Relaxed structures from a DFT study of the reaction H* + H* → H2(g) (recombinative desorption) at neighbouring atoms of two dimers in one row (Ge-H and Ge-H) on otherwise clean Ge(001)-2×1, with one Sb atom as the first atom's partner in its dimer

They can include metastable forms and reference structures, such as a clean host or a free molecule. Learned potentials proposed many of the starting structures, and made any amorphous part.

A slab (Ge111H34Sb, net moment 1 μB), relaxed in r2SCAN+rVV10 with the first 64 atoms held:
146
Lattice="16.001 0 0 0 16.001 0 0 0 22.5" pbc="T T F"
H 2 0.829 6
H 6 0.829 6
H 10.001 0.829 6
H 14.001 0.829 6
H 2 3.171 6
H 6 3.171 6
H 10.001 3.171 6
H 14.001 3.171 6
H 2 4.829 6
H 6 4.829 6
H 10.001 4.829 6
H 14.001 4.829 6
H 2 7.171 6
H 6 7.171 6
H 10.001 7.171 6
H 14.001 7.171 6
H 2 8.83 6
H 6 8.83 6
H 10.001 8.83 6
H 14.001 8.83 6
H 2 11.172 6
H 6 11.172 6
H 10.001 11.172 6
H 14.001 11.172 6
H 2 12.83 6
H 6 12.83 6
H 10.001 12.83 6
H 14.001 12.83 6
H 2 15.172 6
H 6 15.172 6
H 10.001 15.172 6
H 14.001 15.172 6
Ge 2 2 7
Ge 6 2 7
Ge 10.001 2 7
Ge 14.001 2 7
Ge 2 6 7
Ge 6 6 7
Ge 10.001 6 7
Ge 14.001 6 7
Ge 2 10.001 7
Ge 6 10.001 7
Ge 10.001 10.001 7
Ge 14.001 10.001 7
Ge 2 14.001 7
Ge 6 14.001 7
Ge 10.001 14.001 7
Ge 14.001 14.001 7
Ge 0 2 8.414
Ge 4 2 8.414
Ge 8.001 2 8.414
Ge 12.001 2 8.414
Ge 0 6 8.414
Ge 4 6 8.414
Ge 8.001 6 8.414
Ge 12.001 6 8.414
Ge 0 10.001 8.414
Ge 4 10.001 8.414
Ge 8.001 10.001 8.414
Ge 12.001 10.001 8.414
Ge 0 14.001 8.414
Ge 4 14.001 8.414
Ge 8.001 14.001 8.414
Ge 12.001 14.001 8.414
Ge 4.06 0.002 9.82
Ge 7.989 0.003 9.823
Ge 12.058 0 9.827
Ge 15.984 0 9.826
Ge 4.02 4.001 9.828
Ge 7.943 3.999 9.825
Ge 12.014 3.997 9.822
Ge 15.943 3.999 9.821
Ge 4.06 7.999 9.823
Ge 7.977 8 9.816
Ge 12.048 8.001 9.823
Ge 15.985 8.001 9.825
Ge 4.018 12 9.827
Ge 7.956 12.001 9.826
Ge 12.02 12.002 9.822
Ge 15.94 12.001 9.824
Ge 2.031 0.001 11.143
Ge 1.971 4.001 11.144
Ge 9.976 4.004 11.148
Ge 2.03 8.001 11.146
Ge 10.012 8.005 11.138
Ge 1.97 12.001 11.145
Ge 9.989 11.995 11.152
Ge 10.028 15.998 11.154
Ge 6.028 0.008 11.32
Ge 5.979 4.006 11.336
Ge 13.973 3.994 11.321
Ge 6.026 7.993 11.327
Ge 14.02 8.004 11.321
Ge 5.985 11.997 11.324
Ge 13.974 12.006 11.331
Ge 14.026 15.995 11.333
Ge 2.001 2 12.533
Ge 10.002 2.002 12.542
Ge 2.001 6 12.535
Ge 9.953 6.008 12.506
Ge 2.001 10.001 12.537
Ge 9.985 9.995 12.516
Ge 2.001 14.002 12.533
Ge 10.03 13.995 12.528
Ge 6 2.001 12.792
Ge 14.005 1.998 12.788
Ge 6.018 6.001 12.808
Ge 14.017 5.998 12.771
Ge 5.999 9.997 12.783
Ge 14.004 9.998 12.785
Ge 5.986 14.007 12.77
Ge 13.988 14.002 12.805
Ge 11.89 6.028 14.036
Ge 3.914 1.873 14.129
Ge 11.925 1.852 14.137
Ge 0.089 2.126 14.128
Ge 8.083 2.147 14.141
Ge 0.088 5.868 14.133
Ge 8.127 5.906 14.121
Ge 3.918 6.132 14.127
Ge 3.917 9.87 14.13
Ge 8.112 9.998 14.075
Ge 11.882 10.001 14.058
Ge 0.085 10.13 14.131
Ge 0.085 13.869 14.125
Ge 8.087 13.979 14.077
Ge 3.913 14.133 14.129
Ge 11.892 14.096 14.128
Ge 9.043 0.051 14.933
Ge 10.97 3.946 14.921
Ge 3.015 4.004 14.915
Ge 0.985 8 14.916
Ge 3.018 12 14.914
Ge 0.988 15.996 14.914
Ge 8.691 7.972 15.324
Ge 8.798 11.992 15.33
Ge 11.307 12.027 15.33
Ge 3.379 0.003 15.743
Ge 0.623 3.994 15.744
Ge 8.592 4.026 15.737
Ge 3.376 8 15.743
Sb 11.373 7.996 15.747
Ge 0.626 12.002 15.742
Ge 11.425 15.979 15.734
H 8.088 8.003 16.742
H 8.219 12.012 16.755

A slab (Ge111H34Sb, net moment 1 μB), relaxed in r2SCAN+rVV10 with the first 64 atoms held:
146
Lattice="16.001 0 0 0 16.001 0 0 0 22.5" pbc="T T F"
H 2 0.829 6
H 6 0.829 6
H 10.001 0.829 6
H 14.001 0.829 6
H 2 3.171 6
H 6 3.171 6
H 10.001 3.171 6
H 14.001 3.171 6
H 2 4.829 6
H 6 4.829 6
H 10.001 4.829 6
H 14.001 4.829 6
H 2 7.171 6
H 6 7.171 6
H 10.001 7.171 6
H 14.001 7.171 6
H 2 8.83 6
H 6 8.83 6
H 10.001 8.83 6
H 14.001 8.83 6
H 2 11.172 6
H 6 11.172 6
H 10.001 11.172 6
H 14.001 11.172 6
H 2 12.83 6
H 6 12.83 6
H 10.001 12.83 6
H 14.001 12.83 6
H 2 15.172 6
H 6 15.172 6
H 10.001 15.172 6
H 14.001 15.172 6
Ge 2 2 7
Ge 6 2 7
Ge 10.001 2 7
Ge 14.001 2 7
Ge 2 6 7
Ge 6 6 7
Ge 10.001 6 7
Ge 14.001 6 7
Ge 2 10.001 7
Ge 6 10.001 7
Ge 10.001 10.001 7
Ge 14.001 10.001 7
Ge 2 14.001 7
Ge 6 14.001 7
Ge 10.001 14.001 7
Ge 14.001 14.001 7
Ge 0 2 8.414
Ge 4 2 8.414
Ge 8.001 2 8.414
Ge 12.001 2 8.414
Ge 0 6 8.414
Ge 4 6 8.414
Ge 8.001 6 8.414
Ge 12.001 6 8.414
Ge 0 10.001 8.414
Ge 4 10.001 8.414
Ge 8.001 10.001 8.414
Ge 12.001 10.001 8.414
Ge 0 14.001 8.414
Ge 4 14.001 8.414
Ge 8.001 14.001 8.414
Ge 12.001 14.001 8.414
Ge 4.02 0 9.827
Ge 7.942 0 9.825
Ge 12.014 0.003 9.822
Ge 15.944 0.001 9.82
Ge 4.059 3.999 9.821
Ge 7.987 3.997 9.821
Ge 12.057 3.999 9.826
Ge 15.981 4.001 9.828
Ge 4.016 8 9.826
Ge 7.953 8.002 9.822
Ge 12.022 8 9.82
Ge 15.942 7.999 9.822
Ge 4.061 12.001 9.824
Ge 7.982 12.002 9.822
Ge 12.047 12 9.825
Ge 15.985 12 9.826
Ge 1.971 0 11.143
Ge 9.975 0 11.148
Ge 2.029 4.002 11.144
Ge 10.024 4.006 11.15
Ge 1.97 8.001 11.146
Ge 9.987 8.005 11.143
Ge 2.031 12.002 11.146
Ge 10.018 12.001 11.152
Ge 13.975 0.008 11.318
Ge 6.029 3.991 11.321
Ge 14.022 4.006 11.337
Ge 5.983 8.003 11.321
Ge 13.977 7.99 11.328
Ge 6.027 12.007 11.33
Ge 14.018 11.996 11.323
Ge 5.977 15.995 11.335
Ge 2.002 2.001 12.53
Ge 10.002 2.003 12.538
Ge 2 6 12.538
Ge 10.029 6.007 12.515
Ge 2 10.002 12.535
Ge 9.984 10.002 12.518
Ge 2.001 14.003 12.537
Ge 9.954 14.004 12.524
Ge 6.001 1.998 12.794
Ge 14.004 1.999 12.79
Ge 5.989 5.996 12.769
Ge 13.985 6 12.808
Ge 5.995 9.998 12.783
Ge 14.009 9.996 12.784
Ge 6.015 14.001 12.806
Ge 14.019 14.005 12.767
Ge 8.085 1.846 14.14
Ge 0.09 1.869 14.127
Ge 3.912 2.126 14.127
Ge 11.92 2.135 14.133
Ge 3.916 5.868 14.133
Ge 11.87 5.908 14.11
Ge 8.102 6.015 14.066
Ge 0.082 6.129 14.129
Ge 0.087 9.866 14.133
Ge 8.109 10.003 14.076
Ge 11.888 9.989 14.057
Ge 3.913 10.13 14.13
Ge 3.918 13.869 14.127
Ge 11.917 13.974 14.069
Ge 0.088 14.131 14.13
Ge 8.111 14.098 14.131
Ge 10.968 0.041 14.934
Ge 9.051 3.939 14.933
Ge 0.987 4.001 14.914
Ge 3.016 7.999 14.917
Ge 0.983 11.998 14.915
Ge 3.015 15.996 14.915
Ge 8.754 8.002 15.347
Ge 8.708 12.03 15.313
Ge 11.224 11.991 15.336
Ge 0.623 0.001 15.744
Ge 3.378 3.995 15.744
Ge 11.433 4.018 15.722
Ge 0.624 7.995 15.746
Sb 11.43 7.98 15.737
Ge 3.375 12.002 15.743
Ge 8.585 15.974 15.746
H 8.102 7.977 16.742
H 8.199 11.989 16.765

A slab (Ge111H32Sb, net moment 1 μB), relaxed in r2SCAN+rVV10 with the first 64 atoms held:
144
Lattice="16.001 0 0 0 16.001 0 0 0 22.5" pbc="T T F"
H 2 0.829 6
H 6 0.829 6
H 10.001 0.829 6
H 14.001 0.829 6
H 2 3.171 6
H 6 3.171 6
H 10.001 3.171 6
H 14.001 3.171 6
H 2 4.829 6
H 6 4.829 6
H 10.001 4.829 6
H 14.001 4.829 6
H 2 7.171 6
H 6 7.171 6
H 10.001 7.171 6
H 14.001 7.171 6
H 2 8.83 6
H 6 8.83 6
H 10.001 8.83 6
H 14.001 8.83 6
H 2 11.172 6
H 6 11.172 6
H 10.001 11.172 6
H 14.001 11.172 6
H 2 12.83 6
H 6 12.83 6
H 10.001 12.83 6
H 14.001 12.83 6
H 2 15.172 6
H 6 15.172 6
H 10.001 15.172 6
H 14.001 15.172 6
Ge 2 2 7
Ge 6 2 7
Ge 10.001 2 7
Ge 14.001 2 7
Ge 2 6 7
Ge 6 6 7
Ge 10.001 6 7
Ge 14.001 6 7
Ge 2 10.001 7
Ge 6 10.001 7
Ge 10.001 10.001 7
Ge 14.001 10.001 7
Ge 2 14.001 7
Ge 6 14.001 7
Ge 10.001 14.001 7
Ge 14.001 14.001 7
Ge 0 2 8.414
Ge 4 2 8.414
Ge 8.001 2 8.414
Ge 12.001 2 8.414
Ge 0 6 8.414
Ge 4 6 8.414
Ge 8.001 6 8.414
Ge 12.001 6 8.414
Ge 0 10.001 8.414
Ge 4 10.001 8.414
Ge 8.001 10.001 8.414
Ge 12.001 10.001 8.414
Ge 0 14.001 8.414
Ge 4 14.001 8.414
Ge 8.001 14.001 8.414
Ge 12.001 14.001 8.414
Ge 4.065 0 9.823
Ge 7.99 0 9.825
Ge 12.066 0 9.823
Ge 15.989 0 9.826
Ge 4.016 4 9.825
Ge 7.943 4 9.827
Ge 12.012 3.998 9.822
Ge 15.941 3.999 9.822
Ge 4.064 8 9.826
Ge 7.975 8.001 9.819
Ge 12.051 8 9.823
Ge 15.987 8.001 9.825
Ge 4.016 12 9.825
Ge 7.943 12.002 9.827
Ge 12.013 12.002 9.822
Ge 15.941 12.002 9.822
Ge 2.034 0.001 11.144
Ge 10.037 0.001 11.145
Ge 1.969 4 11.145
Ge 2.031 8.001 11.146
Ge 10.014 8.001 11.137
Ge 1.969 12.001 11.144
Ge 9.976 4.003 11.153
Ge 9.976 11.997 11.152
Ge 6.031 0 11.329
Ge 14.031 0 11.33
Ge 5.974 4.003 11.331
Ge 13.971 3.994 11.322
Ge 6.027 8.001 11.337
Ge 14.022 8.001 11.32
Ge 5.974 11.999 11.331
Ge 13.971 12.008 11.322
Ge 2 2.001 12.535
Ge 9.998 1.999 12.538
Ge 1.998 6 12.535
Ge 9.955 6.013 12.52
Ge 1.998 10.002 12.537
Ge 9.956 9.989 12.522
Ge 2 14.001 12.532
Ge 9.998 14.003 12.535
Ge 5.997 2 12.788
Ge 14 1.999 12.792
Ge 6.007 5.998 12.8
Ge 14.016 5.998 12.776
Ge 6.007 10.004 12.799
Ge 14.015 10.004 12.775
Ge 5.997 14.001 12.789
Ge 14 14.002 12.794
Ge 11.916 1.848 14.135
Ge 3.913 1.872 14.129
Ge 0.086 2.128 14.129
Ge 8.081 2.123 14.129
Ge 0.087 5.867 14.134
Ge 8.104 5.898 14.12
Ge 11.893 6.029 14.054
Ge 3.914 6.131 14.127
Ge 3.915 9.872 14.128
Ge 11.894 9.972 14.056
Ge 0.086 10.13 14.135
Ge 8.103 10.102 14.121
Ge 0.088 13.87 14.128
Ge 8.083 13.877 14.127
Ge 3.911 14.131 14.128
Ge 11.913 14.153 14.133
Ge 0.987 -0.001 14.915
Ge 8.984 -0.001 14.923
Ge 10.962 3.943 14.916
Ge 3.013 4.002 14.916
Ge 0.984 7.999 14.918
Ge 3.013 12 14.915
Ge 10.961 12.058 14.916
Ge 8.641 8 15.294
Ge 3.377 0.001 15.743
Ge 0.621 3.995 15.747
Ge 8.587 4.007 15.724
Ge 3.376 8.001 15.742
Ge 0.622 12.003 15.746
Ge 8.586 11.993 15.724
Ge 11.377 0 15.757
Sb 11.33 8 15.76

A slab (Ge111H32Sb, net moment 1 μB), relaxed in r2SCAN+rVV10 with the first 64 atoms held:
144
Lattice="16.001 0 0 0 16.001 0 0 0 22.5" pbc="T T F"
H 2 0.829 6
H 6 0.829 6
H 10.001 0.829 6
H 14.001 0.829 6
H 2 3.171 6
H 6 3.171 6
H 10.001 3.171 6
H 14.001 3.171 6
H 2 4.829 6
H 6 4.829 6
H 10.001 4.829 6
H 14.001 4.829 6
H 2 7.171 6
H 6 7.171 6
H 10.001 7.171 6
H 14.001 7.171 6
H 2 8.83 6
H 6 8.83 6
H 10.001 8.83 6
H 14.001 8.83 6
H 2 11.172 6
H 6 11.172 6
H 10.001 11.172 6
H 14.001 11.172 6
H 2 12.83 6
H 6 12.83 6
H 10.001 12.83 6
H 14.001 12.83 6
H 2 15.172 6
H 6 15.172 6
H 10.001 15.172 6
H 14.001 15.172 6
Ge 2 2 7
Ge 6 2 7
Ge 10.001 2 7
Ge 14.001 2 7
Ge 2 6 7
Ge 6 6 7
Ge 10.001 6 7
Ge 14.001 6 7
Ge 2 10.001 7
Ge 6 10.001 7
Ge 10.001 10.001 7
Ge 14.001 10.001 7
Ge 2 14.001 7
Ge 6 14.001 7
Ge 10.001 14.001 7
Ge 14.001 14.001 7
Ge 0 2 8.414
Ge 4 2 8.414
Ge 8.001 2 8.414
Ge 12.001 2 8.414
Ge 0 6 8.414
Ge 4 6 8.414
Ge 8.001 6 8.414
Ge 12.001 6 8.414
Ge 0 10.001 8.414
Ge 4 10.001 8.414
Ge 8.001 10.001 8.414
Ge 12.001 10.001 8.414
Ge 0 14.001 8.414
Ge 4 14.001 8.414
Ge 8.001 14.001 8.414
Ge 12.001 14.001 8.414
Ge 4.013 0 9.825
Ge 7.937 0 9.822
Ge 12.015 0 9.825
Ge 15.937 0 9.822
Ge 4.06 4 9.82
Ge 7.991 3.999 9.822
Ge 12.059 4.001 9.827
Ge 15.983 4.001 9.826
Ge 4.011 8 9.825
Ge 7.949 8.001 9.82
Ge 12.022 8 9.824
Ge 15.934 8.001 9.825
Ge 4.06 12.001 9.82
Ge 7.991 12.002 9.823
Ge 12.059 12 9.827
Ge 15.983 12.001 9.825
Ge 1.967 -0.001 11.143
Ge 9.967 0 11.143
Ge 2.031 4 11.141
Ge 1.965 8 11.145
Ge 9.977 8 11.143
Ge 2.031 12.001 11.142
Ge 10.026 4.008 11.154
Ge 10.027 11.993 11.155
Ge 5.973 0 11.329
Ge 13.973 0 11.329
Ge 6.032 3.991 11.319
Ge 14.027 4.005 11.333
Ge 5.98 8 11.316
Ge 13.973 8 11.341
Ge 6.031 12.009 11.319
Ge 14.028 11.996 11.333
Ge 2.004 2 12.53
Ge 10.004 1.999 12.532
Ge 2.002 5.998 12.534
Ge 10.042 6.013 12.531
Ge 2.002 10.002 12.532
Ge 10.042 9.986 12.53
Ge 2.004 14.001 12.533
Ge 10.003 14.002 12.534
Ge 6.004 2 12.791
Ge 14.006 1.999 12.789
Ge 5.987 5.998 12.768
Ge 13.991 5.996 12.804
Ge 5.986 10.002 12.769
Ge 13.992 10.004 12.805
Ge 6.004 14.001 12.789
Ge 14.007 14.001 12.787
Ge 0.093 1.872 14.127
Ge 8.091 1.851 14.13
Ge 3.917 2.131 14.125
Ge 11.919 2.124 14.124
Ge 3.916 5.871 14.128
Ge 11.891 5.91 14.12
Ge 8.092 6.031 14.078
Ge 0.086 6.129 14.126
Ge 0.088 9.872 14.127
Ge 8.091 9.969 14.077
Ge 3.915 10.134 14.128
Ge 11.892 10.089 14.119
Ge 3.919 13.874 14.126
Ge 11.921 13.88 14.125
Ge 0.091 14.129 14.128
Ge 8.089 14.149 14.131
Ge 3.018 0.002 14.912
Ge 11.017 0.001 14.914
Ge 9.044 3.948 14.917
Ge 0.996 4.002 14.912
Ge 3.019 8.002 14.913
Ge 0.995 11.999 14.912
Ge 9.043 12.052 14.915
Ge 8.796 8 15.389
Ge 0.63 0 15.74
Ge 3.388 3.999 15.743
Ge 11.419 4.01 15.715
Ge 0.629 8 15.738
Sb 11.497 8 15.732
Ge 3.388 12.005 15.743
Ge 11.419 11.991 15.71
Ge 8.626 0 15.751
